Relaxed crystal structures

BaFe3(PO4)3 (Imma), relaxed in r2SCAN+U:
{"group": "Imma", "cell": {"a": 10.584, "b": 13.516, "c": 6.64}, "sites": [["Ba", "4e", 0, 0.25, 0.3917], ["Fe", "4a", 0, 0, 0], ["Fe", "8g", 0.25, 0.6319, 0.25], ["P", "4e", 0, 0.25, 0.8967], ["P", "8g", 0.25, 0.0716, 0.25], ["O", "8h", 0, 0.1563, 0.0273], ["O", "8i", 0.1174, 0.25, 0.7581], ["O", "16j", 0.1378, 0.0014, 0.7942], ["O", "16j", 0.2164, 0.1339, 0.4336]]}

Ba2Fe3O7 (R3m), relaxed in r2SCAN+U:
{"group": "R3m", "cell": {"a": 13.577, "c": 8.43}, "sites": [["Ba", "3a", 0, 0, 0.326], ["Ba", "9b", 0.112, 0.888, 0.8838], ["Fe", "18c", 0.0034, 0.2582, 0.4799], ["O", "9b", 0.102, 0.898, 0.4406], ["O", "9b", 0.1953, 0.8047, 0.0942], ["O", "18c", 0.6841, 0.7112, 0.6861], ["O", "3a", 0, 0, 0.0194], ["O", "3a", 0, 0, 0.8426]]}

BaFe2O4 (P-31m), relaxed in r2SCAN+U:
{"group": "P-31m", "cell": {"a": 5.486, "c": 8.516}, "sites": [["Ba", "1a", 0, 0, 0], ["Ba", "1b", 0, 0, 0.5], ["Fe", "4h", "1/3", "2/3", 0.2835], ["O", "2d", "1/3", "2/3", 0.5], ["O", "6k", 0.345, 0, 0.223]]}

BaFe2O4 (P31m), relaxed in r2SCAN+U:
{"group": "P31m", "cell": {"a": 5.485, "c": 17.027}, "sites": [["Ba", "1a", 0, 0, 0], ["Ba", "1a", 0, 0, 0.2501], ["Ba", "1a", 0, 0, 0.5001], ["Ba", "1a", 0, 0, 0.7499], ["Fe", "2b", "1/3", "2/3", 0.1418], ["Fe", "2b", "1/3", "2/3", 0.3583], ["Fe", "2b", "1/3", "2/3", 0.6417], ["Fe", "2b", "1/3", "2/3", 0.8582], ["O", "2b", "1/3", "2/3", 0.2501], ["O", "2b", "1/3", "2/3", 0.75], ["O", "3c", 0.3449, 0, 0.1115], ["O", "3c", 0.6552, 0, 0.3886], ["O", "3c", 0.6554, 0, 0.6115], ["O", "3c", 0.6552, 0, 0.8884]]}

Ba2Fe2O5 (Imma), relaxed in r2SCAN+U:
{"group": "Imma", "cell": {"a": 5.795, "b": 15.535, "c": 5.885}, "sites": [["Ba", "8h", 0, 0.1163, 0.5003], ["Fe", "4a", 0, 0, 0], ["Fe", "4e", 0, 0.25, 0.0528], ["O", "4c", 0.25, 0.25, 0.25], ["O", "8g", 0.25, 0.0078, 0.25], ["O", "8h", 0, 0.1375, 0.9451]]}
